Relaxed structures from a DFT study of one Ru atom on free-standing monolayer 1T-HfSe2 with two Se vacancies, one in each face and as close as they can be

They can include metastable forms and reference structures, such as a clean host or a free molecule. Learned potentials proposed many of the starting structures, and made any amorphous part.

A slab (Hf16RuSe30, net moment 2 μB), relaxed in r2SCAN+rVV10:
47
Lattice="15.019 0 0 -7.5095 13.0068 0 0 0 17" pbc="T T F"
Se 0.871 2.746 6.792
Se -0.957 5.946 6.845
Se -2.841 9.209 6.845
Se -4.699 12.393 6.791
Se 4.693 2.712 6.905
Se 10.284 5.94 6.877
Se 2.84 5.975 6.862
Se 0.963 9.23 6.908
Se -0.917 12.483 6.861
Se 12.243 2.647 6.96
Se 8.469 2.69 6.956
Se 6.561 5.993 6.956
Se 4.684 9.34 7.042
Se 8.411 9.283 6.96
Se 2.919 12.398 7.042
Hf 2.583 1.494 8.435
Hf 0.965 4.876 8.389
Hf 12.171 4.873 8.389
Hf -0.967 8.116 8.358
Hf 10.303 8.107 8.389
Hf -2.807 11.41 8.389
Hf 10.352 1.632 8.513
Hf 6.499 1.655 8.455
Hf 4.68 4.805 8.455
Hf 8.416 4.862 8.49
Hf 2.793 8.035 8.465
Hf 6.587 8.154 8.513
Hf 0.843 11.412 8.465
Hf -0.763 1.766 8.616
Hf -6.364 11.468 8.616
Hf 4.414 11.222 8.854
Ru 0.907 0.526 9.979
Se 4.633 0.509 9.974
Se 8.421 0.532 10.028
Se 12.31 0.532 10.011
Se 2.755 3.763 9.975
Se 6.552 3.785 10.047
Se 10.345 3.813 10.03
Se -2.82 7.046 9.956
Se 0.893 7.031 9.971
Se 4.669 7.031 10.028
Se 8.472 7.057 10.03
Se -0.976 10.269 9.971
Se 6.614 10.398 10.011
Se -0.909 3.886 10.054
Se -4.602 10.281 10.053
Se 2.615 10.184 10.209

A slab (Hf16RuSe30), relaxed in r2SCAN+rVV10:
47
Lattice="15.019 0 0 -7.5095 13.0068 0 0 0 17" pbc="T T F"
Se 0.962 2.904 6.66
Se 4.841 2.815 6.814
Se -0.999 6.034 6.837
Se 2.883 6.061 6.842
Se 12.267 2.652 6.898
Se 10.294 5.947 6.943
Se 0.898 9.249 6.938
Se 8.487 2.662 6.991
Se 6.631 5.993 6.992
Se -2.95 9.3 7.016
Se -1.067 12.443 6.979
Se 8.398 9.174 7.113
Se 4.731 9.302 7.107
Se 2.861 12.367 7.058
Se -5.198 12.522 7.346
Hf 2.869 1.932 8.253
Hf 0.953 4.995 8.316
Hf -0.673 1.774 8.414
Hf 12.211 4.85 8.417
Hf -1.003 8.145 8.432
Hf 6.558 1.65 8.544
Hf 10.406 1.604 8.497
Hf 4.743 4.936 8.48
Hf 2.741 8.097 8.479
Hf 0.812 11.424 8.512
Hf 8.484 4.814 8.58
Hf 10.339 7.986 8.604
Hf -2.878 11.406 8.648
Hf 6.53 8.034 8.661
Hf 8.481 10.983 8.946
Hf 4.386 11.195 8.857
Ru 1.164 0.443 9.48
Se 12.488 0.501 9.889
Se 4.553 0.67 10.008
Se -0.814 3.794 9.979
Se 2.752 3.862 9.959
Se 0.873 7.049 9.998
Se 8.454 0.563 10.081
Se 10.415 3.746 10.066
Se 6.546 3.808 10.093
Se -2.758 6.963 10.078
Se 4.597 6.999 10.135
Se -1.004 10.3 10.096
Se 8.448 6.955 10.175
Se -4.605 10.147 10.34
Se 2.582 10.204 10.254
Se 6.422 10.226 10.282

A slab (Hf16RuSe30, net moment 2 μB), relaxed in r2SCAN+rVV10:
47
Lattice="15.019 0 0 -7.5095 13.0068 0 0 0 17" pbc="T T F"
Se 4.874 2.824 6.792
Se 12.095 2.727 6.946
Se 8.401 9.125 6.946
Se 0.876 2.609 6.992
Se 8.465 2.74 7.026
Se -0.982 5.95 6.972
Se 2.82 5.976 6.974
Se 6.596 5.976 7.027
Se 10.311 5.962 7.045
Se -2.856 9.195 6.971
Se 0.938 9.222 6.955
Se 4.734 9.245 7.025
Se -4.821 12.476 6.991
Se -0.932 12.475 6.974
Se 2.855 12.498 7.024
Ru 6.588 12.484 7.023
Hf 3.076 1.786 8.148
Hf 13.854 1.54 8.388
Hf 8.253 11.242 8.388
Hf 6.646 1.597 8.535
Hf 0.905 4.855 8.49
Hf 4.699 4.972 8.536
Hf -0.925 8.147 8.512
Hf 2.811 8.204 8.546
Hf -2.863 11.376 8.488
Hf 0.99 11.354 8.546
Hf 10.297 1.599 8.605
Hf -2.81 4.901 8.613
Hf 8.46 4.891 8.641
Hf -4.68 8.135 8.612
Hf 6.527 8.13 8.606
Hf 4.909 11.514 8.564
Se 4.571 0.61 9.96
Se -0.922 3.726 10.043
Se 2.806 3.668 9.961
Se 0.929 7.016 10.046
Se -0.979 10.318 10.045
Se -4.752 10.36 10.043
Se 8.409 0.525 10.137
Se 6.528 3.778 10.093
Se 4.651 7.034 10.137
Se -2.795 7.068 10.124
Se 2.799 10.297 10.096
Se 12.186 0.615 10.208
Se 10.33 3.797 10.154
Se 8.445 7.062 10.154
Se 6.618 10.261 10.207

A slab (Hf16RuSe30, net moment 2 μB), relaxed in r2SCAN+rVV10:
47
Lattice="15.019 0 0 -7.5095 13.0068 0 0 0 17" pbc="T T F"
Se 4.786 2.765 6.786
Se -0.97 5.947 6.848
Se -2.847 9.196 6.847
Se 0.888 2.65 6.859
Se 8.45 2.714 6.925
Se 12.101 2.689 6.853
Se 2.847 5.997 6.875
Se 6.574 5.965 6.924
Se 10.304 5.951 6.872
Se 8.377 9.138 6.853
Se 0.967 9.231 6.888
Se -4.773 12.454 6.859
Se -0.894 12.477 6.875
Se 4.725 9.32 6.993
Se 2.922 12.442 6.993
Hf 2.993 1.73 8.178
Hf 13.988 1.759 8.399
Hf 0.946 4.902 8.373
Hf 12.158 4.902 8.449
Hf -0.926 8.138 8.362
Hf 10.321 8.081 8.448
Hf 8.515 11.238 8.398
Hf -2.793 11.377 8.373
Hf 6.65 1.625 8.468
Hf 10.355 1.619 8.522
Hf 8.427 4.867 8.485
Hf 4.731 4.951 8.468
Hf 2.834 8.15 8.472
Hf 6.577 8.162 8.522
Hf 0.964 11.392 8.472
Hf 4.719 11.398 8.7
Ru 6.768 12.581 9.616
Se 4.583 0.557 9.897
Se 2.772 3.694 9.897
Se -0.915 3.806 9.982
Se 6.547 3.782 10.032
Se 10.322 3.836 10.027
Se 0.907 7.026 9.959
Se 8.481 7.024 10.027
Se -2.809 7.052 9.985
Se -4.673 10.315 9.982
Se -0.973 10.283 9.958
Se 8.393 0.509 10.06
Se 4.636 7.018 10.06
Se 2.771 10.273 10.115
Se 12.072 0.703 10.213
Se 6.643 10.106 10.213

A slab (Hf16RuSe30), relaxed in r2SCAN+rVV10:
47
Lattice="15.019 0 0 -7.5095 13.0068 0 0 0 17" pbc="T T F"
Se 0.981 2.981 6.63
Se 4.764 2.753 6.746
Se 12.104 2.749 6.759
Se -0.967 6.046 6.787
Se 2.919 6.077 6.818
Se 8.451 2.713 6.898
Se 6.651 5.989 6.895
Se 10.334 5.963 6.919
Se 0.999 9.232 6.885
Se 2.924 12.478 6.905
Se -2.83 9.291 7.029
Se 4.858 9.29 6.986
Se -0.972 12.383 6.984
Se 8.516 9.153 7.064
Se -6.407 12.934 7.765
Hf -0.944 1.844 8.163
Hf 2.871 1.961 8.21
Hf 0.961 5.005 8.294
Hf 6.63 1.628 8.439
Hf -2.804 4.901 8.418
Hf 4.766 4.962 8.387
Hf -0.829 8.078 8.431
Hf 2.885 8.175 8.426
Hf 1.06 11.411 8.424
Hf 10.39 1.635 8.496
Hf 8.469 4.838 8.523
Hf -4.567 7.969 8.597
Hf 6.586 8.018 8.598
Hf 4.725 11.407 8.569
Hf -2.511 11.188 8.763
Hf 8.578 10.717 9.037
Ru 6.757 12.59 9.393
Se 4.438 0.553 9.767
Se -0.823 3.766 9.874
Se 2.792 3.818 9.912
Se 8.434 0.561 10.014
Se 6.535 3.766 10.003
Se 10.388 3.827 10.032
Se 1.025 7.058 9.989
Se 12.23 0.77 10.08
Se -2.66 6.948 10.082
Se 4.653 6.986 10.069
Se 8.502 6.983 10.14
Se 2.844 10.331 10.065
Se -0.701 10.224 10.169
Se -4.367 10.129 10.355
Se 6.466 10.138 10.37
